Relaxed structures from a DFT study of Au (Fm-3m); in shear on (111) along [-1-12]

They can include metastable forms, forms that only their symmetry keeps from distorting, and reference structures, such as a clean host or a free molecule. Many lattices were held, and may come from another functional.

The crystal (Au), relaxed in r2SCAN with its shear strain held at 1.4% and its other strains free:
{"group": "C2/m", "cell": {"a": 5.063, "b": 2.91, "c": 2.9, "beta": 124.78}, "sites": [["Au", "2a", 0, 0, 0]]}

The crystal (Au), relaxed in r2SCAN with its shear strain held at 3.5% and its other strains free:
{"group": "C2/m", "cell": {"a": 5.08, "b": 2.899, "c": 2.877, "beta": 124.03}, "sites": [["Au", "2a", 0, 0, 0]]}

The crystal (Au), relaxed in r2SCAN with its shear strain held at 7% and its other strains free:
{"group": "C2/m", "cell": {"a": 5.081, "b": 2.88, "c": 2.847, "beta": 122.43}, "sites": [["Au", "2a", 0, 0, 0]]}

The crystal (Au), relaxed in r2SCAN with its shear strain held at 10.5% and its other strains free:
{"group": "C2/m", "cell": {"a": 5.042, "b": 2.868, "c": 2.827, "beta": 120.4}, "sites": [["Au", "2a", 0, 0, 0]]}

The crystal (Au), relaxed in r2SCAN with its shear strain held at 14% and its other strains free:
{"group": "C2/m", "cell": {"a": 5.0, "b": 2.86, "c": 2.812, "beta": 118.3}, "sites": [["Au", "2a", 0, 0, 0]]}

The crystal (Au), relaxed in r2SCAN with its shear strain held at 17.5% and its other strains free:
{"group": "C2/m", "cell": {"a": 4.968, "b": 2.853, "c": 2.801, "beta": 116.26}, "sites": [["Au", "2a", 0, 0, 0]]}

The crystal (Au), relaxed in r2SCAN with its shear strain held at 21% and its other strains free:
{"group": "C2/m", "cell": {"a": 4.934, "b": 2.848, "c": 2.795, "beta": 114.18}, "sites": [["Au", "2a", 0, 0, 0]]}

The crystal (Au), relaxed in r2SCAN with its shear strain held at 12.25% and its other strains free:
{"group": "C2/m", "cell": {"a": 5.019, "b": 2.864, "c": 2.819, "beta": 119.34}, "sites": [["Au", "2a", 0, 0, 0]]}

The crystal (Au), relaxed in r2SCAN with its shear strain held at 15.66% and its other strains free:
{"group": "C2/m", "cell": {"a": 4.984, "b": 2.857, "c": 2.806, "beta": 117.33}, "sites": [["Au", "2a", 0, 0, 0]]}

The crystal (Au), relaxed in PBEsol with its shear strain held at 1.4% and its other strains free:
{"group": "C2/m", "cell": {"a": 5.013, "b": 2.879, "c": 2.872, "beta": 124.78}, "sites": [["Au", "2a", 0, 0, 0]]}

The crystal (Au), relaxed in PBEsol with its shear strain held at 3.5% and its other strains free:
{"group": "C2/m", "cell": {"a": 5.029, "b": 2.868, "c": 2.849, "beta": 124.01}, "sites": [["Au", "2a", 0, 0, 0]]}

The crystal (Au), relaxed in PBEsol with its shear strain held at 7% and its other strains free:
{"group": "C2/m", "cell": {"a": 5.035, "b": 2.85, "c": 2.817, "beta": 122.49}, "sites": [["Au", "2a", 0, 0, 0]]}

The crystal (Au), relaxed in PBEsol with its shear strain held at 10.5% and its other strains free:
{"group": "C2/m", "cell": {"a": 5.008, "b": 2.838, "c": 2.794, "beta": 120.59}, "sites": [["Au", "2a", 0, 0, 0]]}

The crystal (Au), relaxed in PBEsol with its shear strain held at 14% and its other strains free:
{"group": "C2/m", "cell": {"a": 4.973, "b": 2.829, "c": 2.778, "beta": 118.54}, "sites": [["Au", "2a", 0, 0, 0]]}

The crystal (Au), relaxed in PBEsol with its shear strain held at 21% and its other strains free:
{"group": "C2/m", "cell": {"a": 4.904, "b": 2.816, "c": 2.76, "beta": 114.38}, "sites": [["Au", "2a", 0, 0, 0]]}

The crystal (Au), relaxed in PBEsol with its shear strain held at 24.5% and its other strains free:
{"group": "C2/m", "cell": {"a": 4.874, "b": 2.811, "c": 2.756, "beta": 112.33}, "sites": [["Au", "2a", 0, 0, 0]]}

The crystal (Au), relaxed in PBEsol with its shear strain held at 17.5% and its other strains free:
{"group": "C2/m", "cell": {"a": 4.939, "b": 2.822, "c": 2.767, "beta": 116.48}, "sites": [["Au", "2a", 0, 0, 0]]}

The crystal (Au), relaxed in RPBE with its shear strain held at 1.4% and its other strains free:
{"group": "C2/m", "cell": {"a": 5.154, "b": 2.963, "c": 2.953, "beta": 124.78}, "sites": [["Au", "2a", 0, 0, 0]]}

The crystal (Au), relaxed in RPBE with its shear strain held at 3.5% and its other strains free:
{"group": "C2/m", "cell": {"a": 5.169, "b": 2.952, "c": 2.929, "beta": 124.01}, "sites": [["Au", "2a", 0, 0, 0]]}

The crystal (Au), relaxed in RPBE with its shear strain held at 7% and its other strains free:
{"group": "C2/m", "cell": {"a": 5.166, "b": 2.935, "c": 2.898, "beta": 122.38}, "sites": [["Au", "2a", 0, 0, 0]]}

The crystal (Au), relaxed in RPBE with its shear strain held at 10.5% and its other strains free:
{"group": "C2/m", "cell": {"a": 5.131, "b": 2.923, "c": 2.877, "beta": 120.4}, "sites": [["Au", "2a", 0, 0, 0]]}

The crystal (Au), relaxed in RPBE with its shear strain held at 14% and its other strains free:
{"group": "C2/m", "cell": {"a": 5.091, "b": 2.915, "c": 2.863, "beta": 118.3}, "sites": [["Au", "2a", 0, 0, 0]]}

The crystal (Au), relaxed in RPBE with its shear strain held at 17.5% and its other strains free:
{"group": "C2/m", "cell": {"a": 5.056, "b": 2.908, "c": 2.852, "beta": 116.23}, "sites": [["Au", "2a", 0, 0, 0]]}

The crystal (Au), relaxed in RPBE with its shear strain held at 21% and its other strains free:
{"group": "C2/m", "cell": {"a": 5.023, "b": 2.901, "c": 2.847, "beta": 114.16}, "sites": [["Au", "2a", 0, 0, 0]]}

The crystal (Au), relaxed in RPBE with its shear strain held at 24.5% and its other strains free:
{"group": "C2/m", "cell": {"a": 4.998, "b": 2.896, "c": 2.843, "beta": 112.14}, "sites": [["Au", "2a", 0, 0, 0]]}

The crystal (Au), relaxed in RPBE with its shear strain held at 19.25% and its other strains free:
{"group": "C2/m", "cell": {"a": 5.039, "b": 2.905, "c": 2.849, "beta": 115.2}, "sites": [["Au", "2a", 0, 0, 0]]}

The crystal (Au), relaxed in RPBE with its shear strain held at 16.2% and its other strains free:
{"group": "C2/m", "cell": {"a": 5.068, "b": 2.91, "c": 2.856, "beta": 117.0}, "sites": [["Au", "2a", 0, 0, 0]]}
